Relaxed surfaces of Ir3Os (P63/mmc)

Miller indices refer to the conventional cell with roughly a = 5.5 Å, c = 4.4 Å. A slab's termination, or an adsorbate's site, needn't be the most stable one. Unless it was free, the lattice is the bulk crystal's, which may come from another functional.

A (10-10) slab (18 Ir and 6 Os atoms), relaxed in r2SCAN:
24
Lattice="4.3778 0 0 0 5.4699 0 0 0 27.0074" pbc="T T F"
Ir 3.283 1.402 7.348
Ir 3.283 4.068 7.348
Ir 1.094 0 7.944
Os 1.094 2.735 7.929
Os 3.283 0 9.538
Ir 3.283 2.735 9.629
Ir 1.094 1.355 10.324
Ir 1.094 4.115 10.324
Ir 3.283 1.357 11.931
Ir 3.283 4.113 11.931
Os 1.094 0 12.701
Ir 1.094 2.735 12.689
Ir 3.283 0 14.319
Os 3.283 2.735 14.306
Ir 1.094 1.378 15.076
Ir 1.094 4.092 15.076
Ir 3.283 1.38 16.683
Ir 3.283 4.09 16.683
Ir 1.094 0 17.379
Os 1.094 2.735 17.47
Os 3.283 0 19.079
Ir 3.283 2.735 19.063
Ir 1.094 1.333 19.659
Ir 1.094 4.136 19.659

A (0001) slab (18 Ir and 6 Os atoms), relaxed in r2SCAN:
24
Lattice="5.4699 0 0 -2.7349 4.737 0 0 0 25.3245" pbc="T T F"
Ir 0 1.608 7.242
Ir -1.342 3.933 7.242
Ir 1.342 3.933 7.242
Os 2.735 1.579 7.253
Ir 1.366 0.789 9.393
Ir 4.104 0.789 9.393
Os 0 3.158 9.355
Ir 2.735 3.16 9.393
Ir 0 1.588 11.574
Os 2.735 1.579 11.566
Ir -1.36 3.943 11.574
Ir 1.36 3.943 11.574
Ir 1.375 0.794 13.751
Ir 4.095 0.794 13.751
Ir 2.735 3.149 13.751
Os 0 3.158 13.758
Ir 0 1.577 15.931
Ir -1.369 3.948 15.931
Ir 1.369 3.948 15.931
Os 2.735 1.579 15.969
Ir 1.393 0.804 18.082
Ir 4.077 0.804 18.082
Ir 2.735 3.129 18.082
Os 0 3.158 18.071

A (20-21) slab (30 Ir and 10 Os atoms), relaxed in r2SCAN:
40
Lattice="5.4699 0 0 2.7349 9.9549 0 0 0 23.0641" pbc="T T F"
Os 2.735 4.079 7.297
Ir 5.47 4.053 7.291
Ir 4.103 9.065 7.291
Ir 6.837 9.065 7.291
Os 5.47 1.321 7.569
Ir 2.735 1.364 7.558
Ir 4.101 6.308 7.553
Ir 6.839 6.308 7.553
Os 2.735 7.911 9.203
Ir 1.378 2.936 9.264
Ir 4.092 2.936 9.264
Ir 5.47 7.923 9.277
Ir 1.361 0.284 9.638
Ir 4.109 0.284 9.638
Os 5.47 5.249 9.592
Ir 2.735 5.253 9.63
Os 5.47 1.802 11.348
Ir 4.123 6.773 11.348
Ir 6.816 6.773 11.348
Ir 2.735 1.809 11.371
Ir 1.347 4.12 11.716
Ir 4.123 4.12 11.716
Ir 2.735 9.085 11.693
Os 5.47 9.091 11.716
Ir 1.374 0.655 13.426
Ir 4.096 0.655 13.426
Ir 2.735 5.64 13.435
Os 5.47 5.644 13.472
Ir 5.47 2.971 13.787
Ir 4.092 7.957 13.8
Ir 6.847 7.957 13.8
Os 2.735 2.982 13.861
Ir 1.369 4.586 15.511
Ir 4.101 4.586 15.511
Ir 2.735 9.529 15.506
Os 5.47 9.572 15.495
Ir 1.367 1.828 15.773
Ir 4.103 1.828 15.773
Os 2.735 6.815 15.767
Ir 5.47 6.841 15.773

A (30-31) slab (42 Ir and 14 Os atoms), relaxed in r2SCAN:
56
Lattice="5.4699 0 0 2.7349 13.9616 0 0 0 24.0348" pbc="T T F"
Os 2.735 0.511 7.323
Ir 5.47 0.455 7.296
Ir 1.371 2.75 7.332
Ir 4.098 2.751 7.332
Ir 4.1 9.567 8.015
Ir 6.839 9.567 8.015
Os 2.735 11.777 7.966
Ir 5.47 11.822 7.951
Os 2.735 4.639 8.603
Ir 5.471 4.646 8.644
Ir 1.379 6.879 8.707
Ir 4.091 6.879 8.707
Os 5.47 2.008 9.405
Ir 4.108 13.632 9.41
Ir 6.832 13.632 9.409
Ir 2.735 2.001 9.482
Os 2.735 8.709 10.084
Ir 5.47 8.736 10.146
Ir 4.095 11.076 10.173
Ir 6.845 11.075 10.173
Ir 1.361 3.802 10.901
Ir 4.109 3.802 10.902
Ir 2.735 6.143 10.935
Os 5.47 6.152 10.891
Os 2.735 12.833 11.647
Ir 1.345 1.203 11.666
Ir 4.126 1.203 11.666
Ir 5.47 12.846 11.653
Ir 4.125 7.936 12.369
Ir 6.814 7.937 12.369
Ir 2.735 10.256 12.381
Os 5.47 10.268 12.388
Ir 2.735 2.997 13.1
Os 5.47 2.988 13.144
Ir 1.36 5.338 13.133
Ir 4.109 5.338 13.133
Ir 5.47 0.404 13.888
Ir 4.11 12.026 13.862
Ir 6.83 12.026 13.862
Os 2.735 0.431 13.95
Ir 2.734 7.139 14.553
Os 5.47 7.132 14.63
Ir 4.097 9.469 14.625
Ir 6.843 9.47 14.626
Ir 1.379 2.261 15.327
Ir 4.091 2.261 15.327
Os 2.735 4.501 15.431
Ir 5.469 4.494 15.39
Ir 4.105 13.535 16.02
Ir 6.836 13.534 16.02
Ir 2.735 11.279 16.083
Os 5.47 11.325 16.069
Ir 1.371 6.389 16.703
Ir 4.099 6.389 16.703
Os 2.735 8.629 16.712
Ir 5.47 8.685 16.739
